Relaxed crystal structures

Hg3AsS4Cl (P63mc), relaxed in HSE06+D3:
{"group": "P6_3mc", "cell": {"a": 7.438, "c": 8.773}, "sites": [["Hg", "6c", 0.4967, 0.5033, 0], ["As", "2a", 0, 0, 0.0233], ["S", "2b", "1/3", "2/3", 0.1418], ["S", "6c", 0.1478, 0.8522, 0.383], ["Cl", "2b", "1/3", "2/3", 0.7176]]}

Hg3AsSe4Br (P63mc), relaxed in HSE06+D3:
{"group": "P6_3mc", "cell": {"a": 7.743, "c": 9.101}, "sites": [["Hg", "6c", 0.4977, 0.5023, 0], ["As", "2a", 0, 0, 0.0209], ["Se", "2b", "1/3", "2/3", 0.1435], ["Se", "6c", 0.1497, 0.8503, 0.3748], ["Br", "2b", "1/3", "2/3", 0.717]]}

Hg3AsSe4I (P63mc), relaxed in HSE06+D3:
{"group": "P6_3mc", "cell": {"a": 7.725, "c": 9.569}, "sites": [["Hg", "6c", 0.4972, 0.5028, 0], ["As", "2a", 0, 0, 0.012], ["Se", "2b", "1/3", "2/3", 0.1405], ["Se", "6c", 0.1508, 0.8492, 0.3749], ["I", "2b", "1/3", "2/3", 0.7205]]}

Hg3(AsO4)I (R3), relaxed in HSE06+D3:
{"group": "R3", "cell": {"a": 6.206, "c": 14.229}, "sites": [["Hg", "9b", 0.2312, 0.2727, 0], ["As", "3a", 0, 0, 0.5174], ["O", "3a", 0, 0, 0.3942], ["O", "9b", 0.849, 0.1487, 0.5511], ["I", "3a", 0, 0, 0.7721]]}

Hg3AsTe4I (P63mc), relaxed in HSE06+D3:
{"group": "P6_3mc", "cell": {"a": 8.24, "c": 9.565}, "sites": [["Hg", "6c", 0.5001, 0.4999, 0], ["As", "2a", 0, 0, 0.0292], ["Te", "2b", "1/3", "2/3", 0.1424], ["Te", "6c", 0.1503, 0.8497, 0.3713], ["I", "2b", "1/3", "2/3", 0.7186]]}

Hg3(AsO4)I (Pc), relaxed in HSE06+D3:
{"group": "Pn", "cell": {"a": 6.279, "b": 6.107, "c": 8.117, "beta": 90.81}, "sites": [["Hg", "2a", 0.256, 0.8045, 0.965], ["Hg", "2a", 0.8264, 0.8573, 0.9348], ["Hg", "2a", 0.9962, 0.5153, 0.114], ["As", "2a", 0.5112, 0.2783, 0.0303], ["O", "2a", 0.5177, 0.0433, 0.9114], ["O", "2a", 0.5114, 0.4993, 0.9051], ["O", "2a", 0.29, 0.2668, 0.1449], ["O", "2a", 0.7338, 0.2699, 0.1497], ["I", "2a", 0.5215, 0.7599, 0.276]]}

Ag3HgAsO4 (P1), relaxed in HSE06+D3:
{"group": "P1", "cell": {"a": 6.035, "b": 5.829, "c": 4.527, "alpha": 66.83, "beta": 67.99, "gamma": 80.86}, "sites": [["Ag", "1a", 0.0178, 0.4252, 0.2603], ["Ag", "1a", 0.6982, 0.2666, 0.946], ["Ag", "1a", 0.8418, 0.937, 0.5883], ["Hg", "1a", 0.154, 0.089, 0.79], ["As", "1a", 0.4395, 0.6747, 0.4087], ["O", "1a", 0.2019, 0.7533, 0.2756], ["O", "1a", 0.3692, 0.4233, 0.7783], ["O", "1a", 0.5035, 0.9217, 0.4704], ["O", "1a", 0.6809, 0.6048, 0.1159]]}

HgAu3AsO4 (P1), relaxed in HSE06+D3:
{"group": "P1", "cell": {"a": 6.103, "b": 6.109, "c": 4.201, "alpha": 70.14, "beta": 70.8, "gamma": 83.68}, "sites": [["Au", "1a", 0.0178, 0.42, 0.268], ["Au", "1a", 0.6901, 0.3942, 0.9745], ["Au", "1a", 0.7065, 1.0713, 0.6027], ["Hg", "1a", 0.0414, 0.0753, 0.965], ["As", "1a", 0.3767, 0.7386, 0.4436], ["O", "1a", 0.1348, 0.7179, 0.3406], ["O", "1a", 0.3961, 0.4909, 0.7687], ["O", "1a", 0.3402, 0.9823, 0.562], ["O", "1a", 0.6217, 0.7715, 0.0952]]}

Hg3(AsO4)I (Cc), relaxed in HSE06+D3:
{"group": "Cc", "cell": {"a": 10.478, "b": 6.111, "c": 10.382, "beta": 107.16}, "sites": [["Hg", "4a", 0.007, 0.8656, 0.145], ["Hg", "4a", 0.0512, 0.5202, 0.9864], ["Hg", "4a", 0.84, 0.7824, 0.8946], ["As", "4a", 0.2365, 0.2458, 0.2561], ["O", "4a", 0.1744, 0.0148, 0.3064], ["O", "4a", 0.4046, 0.2453, 0.3112], ["O", "4a", 0.1827, 0.256, 0.0857], ["O", "4a", 0.1784, 0.4709, 0.3201], ["I", "4a", 0.8507, 0.261, 0.1215]]}

Hg3(AsO4)I (Pc), relaxed in r2SCAN:
{"group": "Pn", "cell": {"a": 6.317, "b": 6.189, "c": 8.317, "beta": 90.58}, "sites": [["Hg", "2a", 0.256, 0.7954, 0.965], ["Hg", "2a", 0.8289, 0.856, 0.9162], ["Hg", "2a", 0.982, 0.5186, 0.1053], ["As", "2a", 0.5052, 0.2753, 0.0216], ["O", "2a", 0.513, 0.0386, 0.908], ["O", "2a", 0.5044, 0.4926, 0.8962], ["O", "2a", 0.2835, 0.2664, 0.1348], ["O", "2a", 0.7258, 0.2721, 0.1408], ["I", "2a", 0.516, 0.7587, 0.2693]]}

Hg3(AsO4)I (P21), relaxed in HSE06+D3:
{"group": "P2_1", "cell": {"a": 6.143, "b": 8.104, "c": 6.259, "beta": 88.99}, "sites": [["Hg", "2a", 0.7904, 0.965, 0.9915], ["Hg", "2a", 0.8726, 0.9558, 0.5655], ["Hg", "2a", 0.5176, 0.1254, 0.7186], ["As", "2a", 0.2745, 0.0421, 0.2371], ["O", "2a", 0.0407, 0.9237, 0.2477], ["O", "2a", 0.4934, 0.9156, 0.2406], ["O", "2a", 0.2713, 0.16, 0.0167], ["O", "2a", 0.2624, 0.1571, 0.4634], ["I", "2a", 0.7552, 0.2864, 0.2519]]}
